Relaxed structures from a DFT study of C on S's site in free-standing monolayer 1T-ZrS2

They can include metastable forms and reference structures, such as a clean host or a free molecule. Learned potentials proposed many of the starting structures, and made any amorphous part.

A slab (CS71Zr36, charge +1, net moment 1 μB), relaxed in HSE06:
108
Lattice="22.0655 0 0 -11.0328 19.1093 0 0 0 19" pbc="T T F"
S 2.074 0.926 7.755
S 3.699 4.235 7.892
S 11.054 16.974 7.892
S 5.618 1.051 7.982
S 3.672 10.595 8.047
S 5.532 13.817 8.047
S -7.295 16.904 7.982
S -3.636 16.962 8.04
S 9.242 1.073 8.081
S 12.9 1.106 8.141
S 20.356 1.385 8.134
S -0.216 3.97 8.135
S 7.375 4.245 8.055
S 11.052 4.26 8.149
S 1.729 7.347 8.117
S 5.487 7.397 8.065
S 9.199 7.425 8.114
S -3.702 10.569 8.141
S -0.029 10.572 8.078
S 7.358 10.615 8.065
S 11.041 10.615 8.114
S 14.708 10.593 8.149
S -5.502 13.754 8.081
S -1.834 13.774 8.07
S 1.85 13.795 8.057
S 9.209 13.843 8.064
S 12.882 13.784 8.055
S 0.026 16.996 8.071
S 3.701 17.033 8.078
S 7.373 17.123 8.116
S 12.88 7.427 8.206
S 16.618 1.136 8.25
S 14.719 4.275 8.265
S 18.325 4.283 8.333
S -1.868 7.334 8.251
S 16.529 7.409 8.266
C -0.425 2.367 9.081
Zr 1.947 3.063 9.144
Zr -10.873 19.078 9.145
Zr -7.256 19.052 9.346
Zr 5.563 3.152 9.436
Zr -9.144 15.901 9.435
Zr 14.691 0.014 9.545
Zr 9.202 3.187 9.537
Zr 3.647 6.331 9.49
Zr 7.33 6.364 9.507
Zr 1.856 9.546 9.467
Zr 5.515 9.538 9.488
Zr -1.86 9.565 9.545
Zr 9.18 9.563 9.526
Zr -3.664 12.737 9.532
Zr 0.016 12.725 9.491
Zr 3.688 12.734 9.485
Zr 7.369 12.75 9.488
Zr 14.712 12.732 9.537
Zr 11.025 12.764 9.507
Zr -5.472 15.897 9.468
Zr -1.804 15.905 9.487
Zr 1.859 15.918 9.491
Zr 5.533 15.914 9.467
Zr 9.212 15.972 9.489
Zr -3.631 19.084 9.468
Zr 0.01 19.099 9.532
Zr 12.836 3.2 9.639
Zr 11 6.387 9.6
Zr 12.841 9.575 9.6
Zr 16.518 9.578 9.639
Zr -0.01 6.421 9.719
Zr 14.656 6.401 9.717
Zr 7.307 19.093 9.718
Zr 16.437 3.218 9.766
Zr 18.303 6.45 9.767
Zr 19.929 3.356 9.941
S 3.583 2.089 10.764
S 1.829 5.056 10.816
S -9.211 18.147 10.764
S 9.407 18.182 10.816
S 7.311 2.102 10.921
S 5.474 5.248 10.897
S 3.658 8.44 10.913
S 7.322 8.486 10.94
S 1.855 11.651 10.913
S 5.519 11.677 10.908
S 9.184 11.711 10.94
S 0.027 14.847 10.926
S -7.359 14.912 10.921
S -3.653 14.864 10.935
S 3.709 14.862 10.914
S 7.392 14.906 10.912
S 11.063 14.93 10.896
S -5.503 18.04 10.875
S -1.828 18.026 10.935
S 10.986 2.096 11.003
S 9.137 5.297 10.979
S 0.027 8.502 11.018
S 10.984 8.521 11.015
S -5.516 11.733 11.003
S -1.81 11.679 10.959
S 12.853 11.733 10.979
S 1.852 18.023 10.959
S 5.523 18.02 11.018
S 14.634 2.075 11.103
S 12.802 5.31 11.084
S -3.674 8.583 11.103
S 14.674 8.553 11.084
S 18.289 2.07 11.245
S 16.483 5.346 11.187
S -1.842 5.419 11.245

A slab (CS71Zr36, net moment 2 μB), relaxed in HSE06:
108
Lattice="22.0655 0 0 -11.0328 19.1093 0 0 0 19" pbc="T T F"
S 1.897 1.032 7.978
S 20.169 1.031 7.975
S 0.001 4.265 8.025
S 3.735 4.258 8.044
S 18.331 4.258 8.043
S 5.549 1.058 8.091
S 9.204 1.065 8.136
S 12.861 1.065 8.135
S 16.517 1.058 8.089
S 7.382 4.258 8.126
S 11.033 4.255 8.149
S 14.684 4.258 8.125
S -1.845 7.427 8.103
S 1.845 7.427 8.104
S 5.532 7.434 8.128
S 16.535 7.434 8.127
S -3.686 10.612 8.134
S 0 10.61 8.124
S 3.686 10.612 8.134
S -5.521 13.795 8.14
S -1.84 13.794 8.135
S 1.84 13.793 8.135
S 5.521 13.794 8.139
S 9.201 13.814 8.149
S 12.865 13.815 8.15
S -7.352 16.961 8.109
S -3.673 16.977 8.13
S 0 16.983 8.136
S 3.672 16.977 8.128
S 7.352 16.96 8.107
S 11.033 17.006 8.106
S 9.201 7.441 8.155
S 12.865 7.441 8.154
S 7.363 10.62 8.152
S 11.033 10.627 8.162
S 14.703 10.621 8.152
Zr 0 0.12 9.449
Zr 1.854 3.151 9.421
Zr 20.212 3.15 9.419
Zr 5.52 3.181 9.517
Zr 16.545 3.181 9.515
Zr 0 6.35 9.521
Zr 3.684 6.356 9.528
Zr 18.382 6.356 9.527
Zr -7.351 19.107 9.491
Zr 7.35 19.107 9.488
Zr 9.196 3.184 9.578
Zr 12.87 3.184 9.576
Zr 7.359 6.368 9.575
Zr 11.033 6.372 9.589
Zr 14.707 6.368 9.573
Zr -1.84 9.542 9.55
Zr 1.84 9.542 9.551
Zr 5.52 9.554 9.575
Zr 9.196 9.561 9.593
Zr 12.87 9.561 9.593
Zr 16.546 9.554 9.575
Zr -3.679 12.734 9.57
Zr 0 12.731 9.565
Zr 3.679 12.734 9.569
Zr -7.362 12.751 9.58
Zr 7.362 12.751 9.58
Zr 11.033 12.758 9.586
Zr -5.515 15.925 9.566
Zr -1.838 15.919 9.566
Zr 1.838 15.919 9.565
Zr 5.515 15.924 9.564
Zr -9.202 15.961 9.57
Zr 9.202 15.961 9.569
Zr -3.673 19.107 9.556
Zr 0 19.106 9.572
Zr 3.673 19.107 9.554
C 0 2.167 10.277
S 3.646 2.124 10.921
S 18.42 2.124 10.918
S -1.827 5.233 10.919
S 1.826 5.234 10.92
S -9.223 18.126 10.931
S 9.222 18.126 10.929
S 7.34 2.122 10.985
S 11.033 2.118 11.009
S 14.726 2.122 10.983
S 5.503 5.291 10.976
S 9.19 5.306 11.015
S 12.877 5.306 11.014
S 16.563 5.29 10.975
S -3.671 8.465 10.981
S 0 8.462 10.97
S 3.671 8.465 10.982
S 7.35 8.49 11.013
S 11.033 8.497 11.025
S 14.716 8.49 11.013
S -5.516 11.676 11.006
S -1.838 11.66 10.993
S 1.838 11.66 10.993
S 5.516 11.676 11.006
S 9.194 11.691 11.02
S 12.872 11.691 11.02
S -7.361 14.883 11.001
S -3.679 14.86 11
S 0 14.853 10.998
S 3.679 14.86 10.999
S 7.361 14.883 11
S 11.032 14.898 11.007
S -1.843 18.043 10.998
S 1.843 18.043 10.997
S -5.532 18.061 10.97
S 5.532 18.061 10.968

A slab (CS71Zr36), relaxed in HSE06:
108
Lattice="22.0655 0 0 -11.0328 19.1093 0 0 0 19" pbc="T T F"
S 1.979 0.83 7.937
S -0.129 4.483 7.936
S 3.588 4.194 7.961
S 5.568 1.011 8.07
S 9.216 1.049 8.137
S 7.336 4.223 8.073
S 11.028 4.242 8.146
S 18.301 4.319 8.107
S 5.486 7.427 8.073
S 9.185 7.427 8.123
S -1.908 7.512 8.128
S 1.82 7.501 8.07
S 3.678 10.642 8.137
S 7.349 10.615 8.147
S -7.319 16.886 8.128
S 11.052 16.876 8.109
S 12.905 1.076 8.153
S 16.662 1.07 8.211
S 14.705 4.268 8.181
S 12.86 7.435 8.179
S 16.501 7.469 8.167
S -3.699 10.639 8.176
S 11.03 10.606 8.179
S 14.696 10.609 8.188
S 0.001 10.651 8.151
S 12.879 13.742 8.168
S -5.508 13.772 8.177
S -1.824 13.81 8.166
S 1.86 13.821 8.158
S 5.546 13.823 8.154
S 9.21 13.787 8.183
S -3.647 16.97 8.152
S 0.028 16.994 8.158
S 3.721 17.011 8.156
S 7.419 17.079 8.212
S 20.519 1.231 8.276
Zr 1.533 3.008 9.234
Zr 5.406 3.164 9.429
Zr 3.604 6.284 9.429
Zr 7.298 6.337 9.495
Zr 0.008 6.417 9.49
Zr -7.31 19.092 9.49
Zr 7.367 0.004 9.583
Zr 11.045 0.011 9.585
Zr 14.739 0.033 9.572
C -0.381 1.903 9.561
Zr 9.155 3.178 9.555
Zr 12.865 3.196 9.596
Zr 16.56 3.22 9.615
Zr -1.894 3.443 9.553
Zr 10.995 6.357 9.576
Zr 14.68 6.376 9.632
Zr -3.729 6.474 9.57
Zr 5.491 9.525 9.555
Zr 9.164 9.529 9.577
Zr 12.847 9.541 9.629
Zr -5.531 9.585 9.626
Zr -1.827 9.593 9.582
Zr 1.848 9.563 9.583
Zr -7.337 12.712 9.627
Zr 3.693 12.745 9.586
Zr 7.361 12.729 9.597
Zr 11.023 12.711 9.633
Zr -3.655 12.752 9.607
Zr 0.022 12.759 9.595
Zr -9.13 15.829 9.571
Zr -5.477 15.915 9.583
Zr -1.811 15.933 9.595
Zr 1.874 15.945 9.591
Zr 5.559 15.933 9.573
Zr 9.23 15.917 9.616
Zr -10.836 18.933 9.558
Zr 18.429 0.024 9.754
S 3.491 2.14 10.801
S 1.76 5.138 10.801
S 7.275 2.15 10.945
S 5.434 5.261 10.889
S 3.66 8.41 10.944
S 11.008 2.135 11.006
S 14.712 2.135 11.025
S 18.442 2.22 11.039
S 9.132 5.301 10.975
S 12.836 5.309 11.037
S 16.55 5.348 11.04
S -1.822 5.422 11.027
S 7.317 8.443 10.975
S -3.677 8.527 11.043
S 0.008 8.517 10.992
S 10.994 8.471 11.029
S 9.177 11.647 11.037
S -1.817 11.701 11.036
S 1.864 11.692 11.02
S 5.514 11.65 11.006
S -7.325 14.847 11.044
S 11.068 14.845 11.041
S -3.646 14.87 11.036
S 0.036 14.884 11.026
S 3.72 14.887 11.012
S 7.366 14.859 11.025
S -9.084 18.005 11.029
S -5.491 18.043 10.992
S 9.303 18.047 11.042
S -1.814 18.062 11.02
S 1.881 18.073 11.012
S 14.698 8.501 11.059
S -5.501 11.687 11.064
S 12.872 11.664 11.06
S 5.554 18.07 11.055

A slab (CS71Zr36, charge -1, net moment 1 μB), relaxed in HSE06:
108
Lattice="22.0655 0 0 -11.0328 19.1093 0 0 0 19" pbc="T T F"
S 1.981 0.833 7.932
S -0.125 4.484 7.93
S 3.586 4.194 7.962
S 5.567 1.009 8.07
S 9.214 1.047 8.131
S 12.902 1.073 8.139
S 7.331 4.22 8.069
S 11.023 4.239 8.131
S 18.299 4.319 8.086
S 5.481 7.423 8.068
S 9.179 7.422 8.106
S 12.852 7.432 8.148
S -1.907 7.518 8.121
S 1.818 7.502 8.069
S 16.496 7.467 8.139
S 3.674 10.64 8.129
S 7.344 10.611 8.127
S 11.024 10.599 8.146
S 12.876 13.739 8.139
S 5.541 13.822 8.136
S -7.316 16.883 8.123
S 11.051 16.875 8.089
S 3.719 17.01 8.142
S 16.658 1.072 8.187
S 14.7 4.266 8.156
S -3.696 10.644 8.17
S 14.691 10.605 8.154
S -0.003 10.652 8.153
S -5.501 13.771 8.17
S -1.827 13.808 8.169
S 1.856 13.82 8.151
S 9.206 13.784 8.153
S -3.648 16.966 8.153
S 0.025 16.993 8.153
S 7.419 17.076 8.187
S 20.514 1.226 8.255
Zr 1.527 3.004 9.236
Zr 5.403 3.16 9.433
Zr 3.599 6.283 9.432
C -0.389 1.9 9.547
Zr 9.159 3.18 9.548
Zr -1.901 3.444 9.543
Zr 7.302 6.339 9.488
Zr -0.007 6.419 9.49
Zr 5.495 9.527 9.544
Zr -10.839 18.925 9.548
Zr -7.315 19.079 9.491
Zr 7.365 -0.001 9.58
Zr 11.049 0.013 9.579
Zr 14.748 0.041 9.556
Zr 12.873 3.204 9.577
Zr 16.563 3.234 9.593
Zr 11.004 6.364 9.559
Zr 14.684 6.391 9.602
Zr -3.743 6.484 9.564
Zr 9.174 9.533 9.557
Zr 12.858 9.547 9.599
Zr -1.844 9.591 9.591
Zr 1.842 9.563 9.579
Zr 16.524 9.588 9.614
Zr -3.67 12.744 9.62
Zr 3.697 12.747 9.576
Zr 7.372 12.731 9.573
Zr 11.039 12.707 9.599
Zr 14.727 12.702 9.613
Zr 0.017 12.759 9.593
Zr -9.127 15.811 9.567
Zr -5.487 15.902 9.591
Zr -1.814 15.93 9.594
Zr 1.878 15.948 9.581
Zr 5.57 15.937 9.554
Zr 9.244 15.912 9.593
Zr 18.439 0.03 9.722
S 3.49 2.138 10.801
S 1.757 5.14 10.801
S 7.277 2.15 10.942
S 5.436 5.263 10.887
S 3.662 8.414 10.941
S 11.012 2.138 10.997
S 14.715 2.139 11.01
S 18.44 2.218 11.028
S 9.135 5.304 10.966
S 12.841 5.314 11.019
S -1.824 5.423 11.022
S 16.547 5.352 11.03
S 7.321 8.447 10.964
S -3.674 8.532 11.047
S 0.011 8.519 10.994
S 10.999 8.475 11.01
S 14.698 8.503 11.05
S 9.182 11.649 11.016
S -1.811 11.704 11.044
S 1.868 11.694 11.015
S 5.519 11.653 10.992
S 12.873 11.663 11.049
S -7.319 14.845 11.048
S 11.068 14.838 11.031
S -3.641 14.872 11.045
S 0.042 14.886 11.024
S 3.726 14.889 11.001
S 7.371 14.857 11.008
S -9.086 18.003 11.025
S -5.489 18.044 10.995
S 9.3 18.045 11.029
S -1.81 18.064 11.017
S 1.887 18.075 11.003
S 5.562 18.073 11.034
S -5.498 11.689 11.07

A slab (CS71Zr36, charge +2), relaxed in rev-vdW-DF2:
108
Lattice="21.9866 0 0 -10.9933 19.041 0 0 0 19" pbc="T T F"
S 2.056 0.928 7.705
S 5.6 1.06 7.931
S 3.693 4.239 7.874
S -7.279 16.835 7.93
S 11.001 16.899 7.874
S 9.214 1.079 8.036
S 7.353 4.239 8.03
S -0.032 10.528 8.043
S 3.666 10.552 8.022
S -5.489 13.695 8.035
S -1.83 13.719 8.016
S 1.847 13.743 8.011
S 12.831 13.727 8.028
S 5.52 13.764 8.022
S -3.625 16.903 7.982
S 0.03 16.94 8.016
S 3.692 16.979 8.043
S 12.861 1.116 8.114
S 20.246 1.384 8.14
S -0.237 3.987 8.139
S 11.018 4.254 8.14
S 1.723 7.314 8.109
S 5.465 7.37 8.056
S 9.174 7.402 8.109
S -3.697 10.518 8.113
S 14.651 10.545 8.139
S 7.337 10.573 8.061
S 11.002 10.568 8.108
S 9.175 13.797 8.055
S 7.353 17.066 8.11
S 16.571 1.144 8.247
S -1.866 7.292 8.245
S 12.842 7.395 8.208
S 14.676 4.261 8.271
S 16.473 7.374 8.27
S 18.267 4.263 8.369
C -0.422 2.359 9.081
Zr 1.944 3.057 9.118
Zr -10.836 19.004 9.12
Zr -7.228 18.982 9.297
Zr 5.546 3.14 9.421
Zr 1.846 9.518 9.444
Zr -9.108 15.842 9.419
Zr -5.45 15.841 9.429
Zr -1.799 15.848 9.442
Zr 5.506 15.857 9.445
Zr -3.618 19.013 9.43
Zr 14.633 0.009 9.534
Zr 9.168 3.172 9.529
Zr 3.638 6.314 9.517
Zr 7.306 6.341 9.512
Zr -1.853 9.537 9.533
Zr 5.501 9.506 9.496
Zr 9.149 9.527 9.547
Zr -7.325 12.688 9.527
Zr -3.651 12.696 9.503
Zr 0.013 12.685 9.459
Zr 3.671 12.69 9.468
Zr 7.344 12.698 9.495
Zr 10.987 12.717 9.51
Zr 1.847 15.86 9.46
Zr 9.177 15.908 9.517
Zr 0.005 19.029 9.504
Zr 12.783 3.187 9.647
Zr 10.957 6.363 9.618
Zr 12.793 9.545 9.617
Zr 16.457 9.55 9.646
Zr -0.011 6.402 9.73
Zr 7.276 19.023 9.733
Zr 16.37 3.206 9.802
Zr 14.595 6.384 9.75
Zr 18.234 6.434 9.801
Zr 19.856 3.345 10.001
S 3.57 2.073 10.753
S 1.831 5.02 10.831
S -9.17 18.085 10.753
S 9.394 18.118 10.833
S 7.282 2.081 10.915
S 5.461 5.219 10.917
S 3.641 8.419 10.926
S 1.843 11.614 10.91
S 5.495 11.638 10.925
S -3.638 14.817 10.917
S 0.021 14.797 10.907
S 3.689 14.811 10.91
S -7.323 14.867 10.913
S 7.356 14.852 10.926
S 11.037 14.876 10.916
S -5.485 17.976 10.852
S -1.825 17.956 10.918
S 10.939 2.077 11.013
S 9.102 5.268 11.002
S 0.032 8.489 11.031
S 7.293 8.452 10.969
S 10.947 8.49 11.047
S -1.8 11.647 10.955
S -5.49 11.703 11.011
S 9.153 11.673 10.968
S 12.814 11.698 11
S 1.838 17.95 10.955
S 5.489 17.942 11.032
S 14.569 2.051 11.122
S 12.752 5.285 11.121
S 14.625 8.529 11.121
S -3.653 8.572 11.12
S 16.431 5.323 11.233
S 18.214 2.051 11.295
S -1.83 5.416 11.294

A slab (CS127Zr64, charge +2), relaxed in r2SCAN+rVV10:
192
Lattice="29.4268 0 0 -14.7134 25.4843 0 0 0 19" pbc="T T F"
S 2.06 0.934 7.731
S 5.616 1.051 7.949
S 3.7 4.241 7.877
S 14.729 23.345 7.885
S 9.24 1.062 8.03
S 7.371 4.239 8.012
S 5.474 7.386 8.041
S 3.658 10.578 8.03
S 7.349 10.596 8.049
S 1.83 13.777 8.029
S 5.52 13.787 8.029
S 0.001 16.974 8.026
S 3.689 16.985 8.018
S 7.374 17 8.034
S -9.176 20.136 8.035
S -5.501 20.152 8.039
S -1.826 20.168 8.033
S 1.854 20.183 8.029
S 5.539 20.198 8.037
S 9.221 20.213 8.042
S 16.565 20.166 8.021
S -10.978 23.279 7.952
S -7.312 23.333 8.007
S -3.65 23.356 8.038
S 12.9 1.076 8.078
S 16.574 1.091 8.123
S 27.705 1.384 8.137
S -0.22 3.983 8.135
S 11.05 4.252 8.078
S 14.726 4.265 8.142
S 1.722 7.34 8.113
S 9.195 7.423 8.067
S 12.882 7.436 8.129
S -0.047 10.567 8.077
S 11.039 10.614 8.095
S 14.717 10.617 8.149
S -5.534 13.772 8.12
S -1.861 13.771 8.069
S 9.203 13.802 8.06
S 12.881 13.807 8.098
S 16.553 13.799 8.132
S 20.221 13.786 8.143
S -7.358 16.961 8.079
S -3.681 16.965 8.054
S 11.052 17.011 8.058
S 14.721 16.997 8.077
S 18.393 16.976 8.084
S 12.892 20.236 8.053
S 0.021 23.374 8.056
S 3.698 23.395 8.076
S 7.378 23.426 8.087
S 11.056 23.506 8.121
S 20.248 1.12 8.169
S 18.402 4.275 8.213
S 16.558 7.44 8.196
S -3.721 10.574 8.162
S 18.388 10.611 8.195
S 22.05 10.596 8.209
S 23.972 1.146 8.262
S 22.069 4.282 8.299
S -1.881 7.333 8.257
S 20.231 7.432 8.265
S 23.878 7.415 8.297
S 25.68 4.286 8.358
C -0.43 2.371 9.083
Zr 1.956 3.07 9.129
Zr -14.554 25.445 9.132
Zr -10.926 25.421 9.315
Zr 5.576 3.147 9.415
Zr -12.812 22.268 9.421
Zr -9.138 22.264 9.441
Zr -7.297 25.451 9.437
Zr 9.223 3.178 9.486
Zr 12.877 3.184 9.543
Zr 3.656 6.335 9.494
Zr 7.349 6.357 9.472
Zr 11.026 6.372 9.534
Zr 5.521 9.534 9.473
Zr 1.847 9.555 9.46
Zr 9.19 9.552 9.508
Zr 0.002 12.74 9.488
Zr 3.681 12.738 9.465
Zr 7.354 12.737 9.485
Zr 11.027 12.747 9.525
Zr -9.193 15.926 9.547
Zr -5.511 15.927 9.52
Zr -1.829 15.923 9.483
Zr 1.847 15.922 9.454
Zr 5.523 15.924 9.457
Zr 9.199 15.932 9.489
Zr 12.875 15.935 9.517
Zr 16.547 15.936 9.541
Zr -11.014 19.094 9.494
Zr -7.332 19.097 9.492
Zr -3.656 19.099 9.479
Zr 0.015 19.104 9.462
Zr 3.687 19.11 9.456
Zr 7.362 19.113 9.477
Zr 11.056 19.122 9.485
Zr 14.722 19.128 9.485
Zr -5.476 22.274 9.468
Zr -1.816 22.287 9.479
Zr 1.848 22.291 9.488
Zr 5.52 22.298 9.496
Zr 9.202 22.292 9.472
Zr 12.895 22.338 9.503
Zr -3.652 25.471 9.489
Zr 0.004 25.479 9.522
Zr 22.035 0.013 9.57
Zr 16.53 3.191 9.603
Zr 14.691 6.379 9.604
Zr -1.868 9.579 9.561
Zr 12.858 9.564 9.568
Zr 16.525 9.572 9.63
Zr -3.682 12.757 9.555
Zr 14.7 12.753 9.571
Zr 18.373 12.758 9.606
Zr 22.055 12.759 9.601
Zr 3.663 25.479 9.562
Zr 20.171 3.202 9.685
Zr -0.013 6.422 9.716
Zr 18.349 6.392 9.677
Zr 20.191 9.583 9.676
Zr 23.865 9.599 9.679
Zr 10.983 25.47 9.721
Zr 23.781 3.221 9.789
Zr 22.003 6.41 9.77
Zr 25.655 6.463 9.788
Zr 27.284 3.36 9.964
S 3.593 2.084 10.748
S 1.832 5.046 10.819
S -12.881 24.519 10.75
S 13.1 24.563 10.823
S 7.329 2.1 10.889
S 11.014 2.105 10.948
S 5.486 5.24 10.883
S 9.158 5.288 10.935
S 3.655 8.434 10.905
S 7.324 8.465 10.924
S 1.844 11.645 10.91
S 5.501 11.654 10.907
S 9.17 11.677 10.943
S 0.02 14.856 10.914
S 3.684 14.852 10.897
S 7.35 14.868 10.913
S 11.024 14.887 10.948
S -1.815 18.043 10.916
S 1.858 18.039 10.897
S -5.495 18.056 10.94
S 5.53 18.051 10.901
S 9.21 18.076 10.916
S 12.884 18.094 10.935
S 16.554 18.095 10.944
S -7.335 21.234 10.913
S -3.657 21.224 10.919
S 0.017 21.218 10.917
S 3.695 21.223 10.92
S -11.028 21.275 10.895
S 7.388 21.25 10.921
S 11.077 21.288 10.917
S 14.759 21.301 10.893
S -9.18 24.415 10.852
S -5.504 24.406 10.911
S -1.834 24.401 10.939
S 14.686 2.1 10.998
S 12.834 5.297 10.999
S 0.027 8.499 11.027
S 10.996 8.49 10.977
S 14.671 8.503 11.04
S -1.813 11.685 10.978
S 12.844 11.697 10.993
S 16.524 11.712 11.042
S -7.348 14.9 10.998
S -3.654 14.878 10.961
S 14.699 14.901 10.983
S 18.384 14.906 11.003
S -9.189 18.078 10.952
S 1.838 24.395 10.966
S 5.525 24.398 10.987
S 9.207 24.399 11.036
S 18.349 2.091 11.058
S 21.998 2.073 11.132
S 16.505 5.299 11.068
S 18.351 8.519 11.103
S 22.044 8.549 11.148
S -3.669 8.584 11.126
S -5.509 11.733 11.053
S 20.217 11.726 11.067
S 20.172 5.307 11.15
S 23.859 5.339 11.222
S 25.653 2.069 11.269
S -1.838 5.419 11.266

A slab (CS71Zr36, charge +1, net moment 1 μB), relaxed in rev-vdW-DF2:
108
Lattice="21.9866 0 0 -10.9933 19.041 0 0 0 19" pbc="T T F"
S 1.964 0.876 7.913
S -0.092 4.436 7.912
S 3.59 4.188 7.98
S 18.211 4.311 8.044
S 11.007 16.789 8.044
S 5.545 1.041 8.056
S 9.183 1.061 8.114
S 12.855 1.084 8.131
S 7.296 4.213 8.1
S 10.986 4.23 8.144
S 5.464 7.385 8.099
S 9.142 7.394 8.136
S 16.427 7.436 8.116
S -1.892 7.472 8.072
S 1.842 7.455 8.055
S -3.689 10.595 8.105
S 0.012 10.607 8.092
S 3.679 10.596 8.114
S 7.324 10.572 8.143
S 14.631 10.563 8.132
S -5.495 13.722 8.105
S 12.822 13.682 8.116
S -1.813 13.763 8.097
S 1.863 13.771 8.112
S 5.534 13.764 8.13
S -7.3 16.84 8.073
S -3.634 16.921 8.093
S 0.032 16.943 8.113
S 3.709 16.951 8.123
S 16.6 1.06 8.202
S 20.412 1.206 8.234
S 14.653 4.246 8.164
S 12.802 7.401 8.159
S 10.978 10.56 8.159
S 9.171 13.74 8.163
S 7.386 17.019 8.202
Zr 1.67 3.081 9.214
C -0.442 1.861 9.463
Zr 5.43 3.143 9.513
Zr -1.938 3.481 9.49
Zr 3.608 6.305 9.513
Zr 0.003 6.421 9.464
Zr -3.73 6.474 9.54
Zr -1.825 9.571 9.531
Zr -3.642 12.707 9.548
Zr -9.085 15.747 9.54
Zr -5.45 15.849 9.532
Zr -10.781 18.797 9.49
Zr -7.266 19.006 9.466
Zr 10.997 0.006 9.576
Zr 14.657 0.03 9.554
Zr 9.135 3.171 9.573
Zr 12.811 3.189 9.614
Zr 16.474 3.213 9.626
Zr 7.281 6.318 9.551
Zr 10.957 6.339 9.6
Zr 14.621 6.36 9.625
Zr 1.835 9.54 9.556
Zr 5.482 9.5 9.573
Zr 9.136 9.492 9.6
Zr 12.8 9.506 9.618
Zr -5.517 9.556 9.583
Zr -7.308 12.659 9.585
Zr 0.019 12.718 9.551
Zr 3.672 12.694 9.575
Zr 7.336 12.674 9.613
Zr 10.986 12.657 9.625
Zr 9.187 15.836 9.626
Zr -1.802 15.872 9.551
Zr 1.86 15.884 9.567
Zr 5.523 15.852 9.554
Zr -3.646 19.034 9.558
Zr 7.306 19.028 9.776
S 3.471 2.122 10.84
S 1.74 5.118 10.839
S 7.261 2.116 10.99
S 10.971 2.116 11.034
S 14.664 2.122 11.048
S 18.42 2.227 11.022
S 5.418 5.244 10.969
S 9.111 5.275 11.027
S 16.5 5.338 11.045
S -1.828 5.411 11.006
S 3.631 8.404 10.989
S 7.292 8.426 11.027
S -3.66 8.509 11.021
S -0.004 8.486 10.979
S -5.473 11.649 11.036
S 5.486 11.616 11.033
S -1.815 11.659 11.005
S 1.842 11.651 11.015
S -7.287 14.791 11.022
S -3.636 14.812 11.005
S 0.025 14.824 11.011
S 3.697 14.833 11.019
S 7.337 14.812 11.048
S 11.04 14.794 11.045
S -9.054 17.927 11.007
S -5.478 17.967 10.98
S -1.814 17.984 11.016
S 1.869 18 11.019
S 9.306 18.011 11.023
S 12.802 5.293 11.066
S 10.967 8.448 11.061
S 14.658 8.48 11.057
S 9.152 11.614 11.065
S 12.84 11.628 11.057
S 5.511 17.991 11.088
